Relaxed surfaces of NiIr5Li3Zn (Amm2)

Miller indices refer to the conventional cell with roughly a = 4.2 Å, b = 2.7 Å, c = 23.0 Å. A slab's termination, or an adsorbate's site, needn't be the most stable one. Unless it was free, the lattice is the bulk crystal's, which may come from another functional.

A (001) slab (5 Ir, 3 Li, 1 Ni and 1 Zn atoms), relaxed in r2SCAN with the first 4 atoms held:
10
Lattice="2.657 0 0 0 4.28 0 0 0 24.3129" pbc="T T F"
Li 0 2.14 10.251
Ir 0 0 11.691
Li 1.329 2.14 12.591
Ir 1.329 0 14.072
Ni 0 0 7.379
Zn 1.329 2.14 7.694
Ir 1.329 0 9.466
Ir 0 2.14 14.974
Ir 0 0 16.442
Li 1.329 2.14 17.38

A (102) slab (30 Ir, 18 Li, 6 Ni and 6 Zn atoms), relaxed in r2SCAN with the first 24 atoms held:
60
Lattice="5.314 0 0 -1.3285 12.26 0 0 0 26.352" pbc="T T F"
Li 1.329 7.153 11.171
Li 3.986 7.153 11.171
Ir 1.329 0.564 11.341
Ir 3.986 0.564 11.341
Li 0 4.96 11.987
Li 2.657 4.96 11.987
Ni 1.329 10.796 12.097
Ni 3.986 10.796 12.097
Ir 1.329 2.758 12.808
Ir 3.986 2.758 12.808
Ir 0 8.645 12.898
Ir 2.657 8.645 12.898
Li 0 0.685 13.58
Li 2.657 0.685 13.58
Ir 1.329 6.55 13.679
Ir 3.986 6.55 13.679
Zn 0 10.823 14.371
Zn 2.657 10.823 14.371
Ir 0 4.319 14.51
Ir 2.657 4.319 14.51
Li 1.329 8.647 15.181
Li 3.986 8.647 15.181
Ir 1.329 2.059 15.352
Ir 3.986 2.059 15.352
Li 1.328 7.434 6.777
Ir -0.004 11.318 7.468
Ir 2.659 11.316 7.466
Li 0.001 3.311 7.948
Li 2.658 3.308 7.947
Ni 3.986 9.334 8.299
Ni 1.329 9.379 8.332
Ir 1.327 1.102 8.829
Ir 3.989 1.1 8.826
Ir -0.016 7.18 8.956
Ir 2.673 7.18 8.956
Ir 1.329 5.028 9.525
Ir 3.986 5.011 9.548
Li 3.986 11.345 9.646
Li 1.329 11.365 9.657
Zn -0.003 9.278 10.444
Zn 2.66 9.278 10.444
Ir 0.001 2.849 10.482
Ir 2.656 2.847 10.478
Li 0.016 6.546 15.945
Li 2.64 6.546 15.945
Ni -1.328 12.258 15.934
Ni 2.657 0 15.952
Ir 1.327 4.374 16.824
Ir 3.985 4.373 16.824
Ir 0.009 10.107 16.884
Ir 2.647 10.107 16.884
Ir 1.328 8.04 17.714
Ir 3.985 8.015 17.689
Li 2.657 2.439 17.876
Li -0.001 2.452 17.911
Zn 1.328 0.106 18.035
Zn 3.987 0.107 18.035
Ir 0.002 5.901 18.335
Ir 2.655 5.9 18.335
Li 3.986 9.951 19.266

A (100) slab (15 Ir, 9 Li, 3 Ni and 3 Zn atoms), relaxed in r2SCAN with the first 10 atoms held:
30
Lattice="2.657 0 0 -1.3285 11.4887 0 0 0 25.0199" pbc="T T F"
Li 0 1.528 11.44
Ir 1.329 3.74 11.44
Li 0 6.091 11.44
Li 1.329 8.43 11.44
Zn 0 10.752 11.44
Ni 0 0.032 13.58
Ir 1.329 2.197 13.58
Ir 0 4.609 13.58
Ir 1.329 6.99 13.58
Ir 0 9.226 13.58
Li 0 1.701 6.618
Ir 1.329 3.828 7.128
Li 0 6.022 7.097
Li 1.329 8.835 7.221
Zn 0 11.118 7.556
Ir 1.329 2.174 9.102
Ir 1.329 6.981 9.123
Ir 0 4.566 9.357
Ir 0 9.205 9.358
Ni 0 0.082 9.544
Ir 1.329 3.719 15.729
Zn 0 10.698 15.692
Li 0 1.521 15.781
Li 0 6.124 15.754
Li 1.329 8.388 15.774
Ni 0 0.014 17.687
Ir 0 4.64 17.755
Ir 0 9.24 17.795
Ir 1.329 2.265 17.883
Ir 1.329 6.936 17.935

A (104) slab (15 Ir, 9 Li, 3 Ni and 3 Zn atoms), relaxed in r2SCAN with the first 10 atoms held:
30
Lattice="2.657 0 0 -1.3285 14.3269 0 0 0 24.0671" pbc="T T F"
Ir 0 9.955 10.592
Li 0 6.163 10.749
Ir 1.329 1.762 11.36
Zn 0 12.458 11.396
Ir 1.329 8.162 11.928
Ir 1.329 4.278 12.153
Ni 0 0.026 12.653
Li 1.329 10.596 12.783
Ir 0 6.253 13.351
Li 0 2.504 13.475
Li 0 3.531 7.323
Ir 0 7.425 7.305
Zn 0 9.897 8.018
Ir 0 13.579 7.982
Ir 1.329 5.575 8.485
Ir 1.329 1.581 8.778
Ni 1.329 11.823 9.197
Li 1.329 8.032 9.365
Ir 0 3.689 9.886
Li 1.329 14.199 10.082
Li 0 8.777 14.116
Ir 0 12.542 14.064
Zn 1.329 0.664 14.827
Ir 1.329 4.38 14.851
Ir 1.329 10.725 15.403
Ir 1.329 6.946 15.598
Ni 0 2.509 15.774
Li 1.329 13.085 16.297
Ir 0 8.849 16.598
Li 0 5.204 16.965

A (101) slab (25 Ir, 15 Li, 5 Ni and 5 Zn atoms), relaxed in r2SCAN with the first 20 atoms held:
50
Lattice="2.657 0 0 0 23.3726 0 0 0 25.8013" pbc="T T F"
Ir 1.329 16.609 10.926
Ir 1.329 4.069 11.085
Ir 0 14.238 11.368
Li 0 1.894 11.49
Ni 1.329 12.11 11.764
Zn 1.329 23.04 11.905
Ir 0 9.853 12.184
Li 0 20.758 12.33
Ir 1.329 7.656 12.594
Li 1.329 18.458 12.758
Ir 0 5.315 13.03
Ir 0 16.147 13.189
Ir 1.329 2.943 13.471
Li 1.329 13.972 13.594
Ni 0 0.816 13.868
Zn 0 11.746 14.009
Ir 1.329 21.932 14.288
Li 1.329 9.463 14.434
Ir 0 19.734 14.697
Li 0 7.163 14.862
Ir 0 13.372 7.311
Ni 1.329 11.263 7.784
Ir 0 9.034 8.052
Ir 1.329 6.766 8.298
Li 1.329 17.567 8.513
Ir 0 4.561 8.912
Ir 0 15.176 8.986
Ir 1.329 2.226 9.263
Li 1.329 13.032 9.452
Ni 0 0.067 9.823
Zn 0 10.834 9.861
Li 1.329 8.58 10.189
Ir 1.329 21.195 10.155
Ir 0 18.947 10.405
Li 0 6.399 10.602
Ir 1.329 17.338 15.07
Ir 1.329 4.938 15.335
Ir 0 15.009 15.746
Ni 1.329 12.88 15.78
Zn 1.329 0.588 15.898
Li 0 2.891 16.076
Ir 0 10.583 16.359
Li 0 21.752 16.438
Ir 1.329 8.39 16.853
Li 1.329 19.149 16.917
Ir 0 6.169 17.1
Ir 0 16.99 17.379
Zn 0 12.658 17.858
Li 1.329 14.939 18.218
Li 1.329 10.274 18.569

A (100) slab (30 Ir, 18 Li, 6 Ni and 6 Zn atoms), relaxed in r2SCAN:
60
Lattice="2.657 0 0 0 22.9773 0 0 0 27.1599" pbc="T T F"
Li 0 1.263 7.046
Li 0 5.902 7.047
Ir 1.329 3.564 7.113
Li 1.329 9.42 7.304
Zn 0 11.825 7.469
Ir 1.329 6.937 9.079
Ir 1.329 2.053 9.179
Ir 0 13.772 9.233
Ir 0 18.378 9.245
Ir 0 4.509 9.256
Ir 0 9.171 9.407
Ir 1.329 20.641 9.385
Ni 1.329 11.45 9.505
Ir 1.329 16.085 9.461
Ni 0 22.884 9.46
Li 0 6.048 11.322
Li 0 1.457 11.394
Ir 1.329 3.672 11.355
Li 1.329 8.359 11.427
Li 1.329 13.032 11.367
Li 0 19.816 11.421
Zn 0 10.703 11.523
Ir 0 15.218 11.496
Li 1.329 17.581 11.468
Zn 1.329 22.11 11.486
Ir 1.329 2.157 13.55
Ir 0 4.548 13.495
Ir 1.329 6.929 13.515
Ni 0 0.002 13.555
Ir 0 9.16 13.564
Ni 1.329 11.49 13.605
Ir 0 13.646 13.61
Ir 0 18.418 13.645
Ir 1.329 20.649 13.595
Ir 1.329 16.036 13.665
Zn 1.329 22.192 15.637
Ir 1.329 3.729 15.664
Li 0 6.092 15.692
Li 1.329 8.327 15.738
Zn 0 10.622 15.673
Li 0 19.848 15.733
Li 0 1.544 15.792
Li 1.329 12.946 15.766
Ir 0 15.161 15.805
Li 1.329 17.537 15.838
Ir 0 4.597 17.699
Ni 1.329 11.396 17.7
Ni 0 22.938 17.655
Ir 0 9.152 17.775
Ir 1.329 20.66 17.753
Ir 1.329 2.283 17.927
Ir 1.329 6.889 17.915
Ir 1.329 15.998 17.904
Ir 0 13.542 17.98
Ir 0 18.425 18.081
Zn 1.329 0.336 19.691
Li 0 20.908 19.856
Ir 0 15.053 20.046
Li 1.329 12.752 20.114
Li 1.329 17.39 20.113
